Relaxed surfaces of ReNi2P3 (P-6m2)

Miller indices refer to the conventional cell with roughly a = 3.3 Å, c = 7.9 Å. A slab's termination, or an adsorbate's site, needn't be the most stable one. Unless it was free, the lattice is the bulk crystal's, which may come from another functional.

A (10-10) slab (12 Ni, 18 P and 6 Re atoms), relaxed in RPBE with the first 20 atoms held:
36
Lattice="6.8848 0 0 3.4424 7.8891 0 0 0 22.4698" pbc="T T F"
P 3.442 3.546 6.061
P 6.885 4.343 6.061
Ni 1.39 2.759 7.037
Ni 5.495 2.759 7.037
Ni 4.832 5.13 7.037
Ni 8.937 5.13 7.037
Re 2.037 0 7.656
Re 4.847 0 7.656
P 3.442 1.906 7.805
P 6.885 5.983 7.805
P 6.885 1.247 7.867
P 3.442 6.642 7.867
P 1.721 3.945 8.991
P 5.164 3.945 8.991
Re 0 0 9.985
Re 3.442 0 9.985
Ni 3.442 2.692 9.985
Ni 6.885 2.692 9.985
Ni 3.442 5.197 9.985
Ni 6.885 5.197 9.985
P 1.713 1.473 10.931
P 5.172 1.473 10.931
P 5.155 6.416 10.931
P 8.614 6.416 10.931
P 3.442 3.69 12.133
P 6.885 4.199 12.133
Re 1.721 0 12.836
Re 5.164 0 12.836
Ni 1.5 2.691 12.817
Ni 5.384 2.691 12.817
Ni 4.943 5.198 12.817
Ni 8.827 5.198 12.817
P 3.442 1.283 13.991
P 6.885 1.289 14.023
P 3.442 6.6 14.023
P 6.885 6.606 13.991

A (10-10) slab with C added as an adsorbate (1 C, 12 Ni, 18 P and 6 Re atoms), relaxed in RPBE with the first 22 atoms held:
37
Lattice="6.8848 0 0 3.4424 7.8891 0 0 0 22.4698" pbc="T T F"
P 3.442 1.286 5.921
P 6.885 1.31 5.903
P 3.442 6.579 5.903
P 6.885 6.603 5.921
Re 1.72 0 7.069
Re 5.165 0 7.069
Ni 1.494 2.692 7.137
Ni 5.391 2.692 7.137
Ni 4.936 5.197 7.137
Ni 8.833 5.197 7.137
P 3.442 3.687 7.832
P 6.885 4.202 7.832
P 1.721 1.435 8.991
P 5.164 1.435 8.991
P 5.164 6.454 8.991
P 8.606 6.454 8.991
Re 0 0 9.985
Re 3.442 0 9.985
Ni 3.442 2.692 9.985
Ni 6.885 2.692 9.985
Ni 3.442 5.197 9.985
Ni 6.885 5.197 9.985
P 1.721 3.945 10.925
P 5.164 3.945 10.925
P 3.442 1.91 12.045
P 6.885 5.978 12.046
P 6.885 1.218 12.151
P 3.442 6.67 12.151
Re 2.05 0 12.491
Re 4.834 0 12.491
Ni 1.385 2.769 12.884
Ni 5.499 2.769 12.884
Ni 4.828 5.12 12.884
Ni 8.942 5.12 12.885
C 3.442 0 13.841
P 3.442 3.541 13.816
P 6.885 4.347 13.816

A (10-10) slab with C added as an adsorbate (1 C, 12 Ni, 18 P and 6 Re atoms), relaxed in RPBE with the first 22 atoms held:
37
Lattice="6.8848 0 0 3.4424 7.8891 0 0 0 22.4698" pbc="T T F"
P 3.442 1.286 5.921
P 6.885 1.31 5.903
P 3.442 6.579 5.903
P 6.885 6.603 5.921
Re 1.72 0 7.069
Re 5.165 0 7.069
Ni 1.494 2.692 7.137
Ni 5.391 2.692 7.137
Ni 4.936 5.197 7.137
Ni 8.833 5.197 7.137
P 3.442 3.687 7.832
P 6.885 4.202 7.832
P 1.721 1.435 8.991
P 5.164 1.435 8.991
P 5.164 6.454 8.991
P 8.606 6.454 8.991
Re 0 0 9.985
Re 3.442 0 9.985
Ni 3.442 2.692 9.985
Ni 6.885 2.692 9.985
Ni 3.442 5.197 9.985
Ni 6.885 5.197 9.985
P 1.721 3.945 10.943
P 5.164 3.945 10.943
P 6.885 1.465 11.926
P 3.442 6.424 11.926
P 3.442 1.741 12.076
P 6.885 6.148 12.076
Re 1.85 0 12.56
Re 5.035 0 12.56
Ni 1.527 2.742 12.897
Ni 5.357 2.742 12.897
Ni 4.97 5.147 12.897
Ni 8.8 5.147 12.897
C 0 0 13.357
P 3.442 3.655 13.912
P 6.885 4.234 13.912

A (10-10) slab with O added as an adsorbate (12 Ni, 1 O, 18 P and 6 Re atoms), relaxed in RPBE with the first 22 atoms held:
37
Lattice="6.8848 0 0 3.4424 7.8891 0 0 0 22.4698" pbc="T T F"
P 3.442 1.286 5.921
P 6.885 1.31 5.903
P 3.442 6.579 5.903
P 6.885 6.603 5.921
Re 1.72 0 7.069
Re 5.165 0 7.069
Ni 1.494 2.692 7.137
Ni 5.391 2.692 7.137
Ni 4.936 5.197 7.137
Ni 8.833 5.197 7.137
P 3.442 3.687 7.832
P 6.885 4.202 7.832
P 1.721 1.435 8.991
P 5.164 1.435 8.991
P 5.164 6.454 8.991
P 8.606 6.454 8.991
Re 0 0 9.985
Re 3.442 0 9.985
Ni 3.442 2.692 9.985
Ni 6.885 2.692 9.985
Ni 3.442 5.197 9.985
Ni 6.885 5.197 9.985
P 1.721 3.942 10.919
P 5.164 3.947 10.919
P 6.891 1.259 12.05
P 3.449 6.63 12.05
P 3.402 1.861 12.119
P 6.844 6.028 12.118
Re 4.85 0 12.305
Re 1.964 0 12.874
Ni 5.468 2.73 12.855
Ni 1.321 2.82 12.889
Ni 4.764 5.069 12.888
Ni 8.91 5.159 12.855
P 3.378 3.525 13.84
P 6.821 4.364 13.84
O 1.855 0 14.589

A (10-10) slab with O added as an adsorbate (12 Ni, 1 O, 18 P and 6 Re atoms), relaxed in RPBE with the first 22 atoms held:
37
Lattice="6.8848 0 0 3.4424 7.8891 0 0 0 22.4698" pbc="T T F"
P 3.442 1.286 5.921
P 6.885 1.31 5.903
P 3.442 6.579 5.903
P 6.885 6.603 5.921
Re 1.72 0 7.069
Re 5.165 0 7.069
Ni 1.494 2.692 7.137
Ni 5.391 2.692 7.137
Ni 4.936 5.197 7.137
Ni 8.833 5.197 7.137
P 3.442 3.687 7.832
P 6.885 4.202 7.832
P 1.721 1.435 8.991
P 5.164 1.435 8.991
P 5.164 6.454 8.991
P 8.606 6.454 8.991
Re 0 0 9.985
Re 3.442 0 9.985
Ni 3.442 2.692 9.985
Ni 6.885 2.692 9.985
Ni 3.442 5.197 9.985
Ni 6.885 5.197 9.985
P 1.721 3.945 10.933
P 5.164 3.945 10.933
P 3.442 1.909 12.03
P 6.885 5.98 12.03
P 6.885 1.222 12.116
P 3.442 6.667 12.116
Re 2.083 0 12.509
Re 4.802 0 12.509
Ni 1.38 2.776 12.904
Ni 5.505 2.776 12.904
Ni 4.823 5.113 12.904
Ni 8.947 5.113 12.904
P 3.442 3.522 13.837
P 6.885 4.368 13.837
O 3.442 0 13.958

A (10-10) slab (12 Ni, 18 P and 6 Re atoms), relaxed in RPBE with the first 22 atoms held:
36
Lattice="6.8848 0 0 3.4424 7.8891 0 0 0 22.4698" pbc="T T F"
P 3.442 1.286 5.921
P 6.885 1.31 5.903
P 3.442 6.579 5.903
P 6.885 6.603 5.921
Re 1.72 0 7.069
Re 5.165 0 7.069
Ni 1.494 2.692 7.137
Ni 5.391 2.692 7.137
Ni 4.936 5.197 7.137
Ni 8.833 5.197 7.137
P 3.442 3.687 7.832
P 6.885 4.202 7.832
P 1.721 1.435 8.991
P 5.164 1.435 8.991
P 5.164 6.454 8.991
P 8.606 6.454 8.991
Re 0 0 9.985
Re 3.442 0 9.985
Ni 3.442 2.692 9.985
Ni 6.885 2.692 9.985
Ni 3.442 5.197 9.985
Ni 6.885 5.197 9.985
P 1.721 3.945 10.93
P 5.163 3.945 10.93
P 6.884 1.244 12.102
P 3.442 6.645 12.102
P 3.442 1.905 12.157
P 6.884 5.984 12.157
Re 2.036 0 12.309
Re 4.848 0 12.309
Ni 1.39 2.762 12.905
Ni 5.494 2.762 12.905
Ni 4.832 5.127 12.905
Ni 8.936 5.127 12.905
P 3.442 3.552 13.886
P 6.884 4.337 13.886
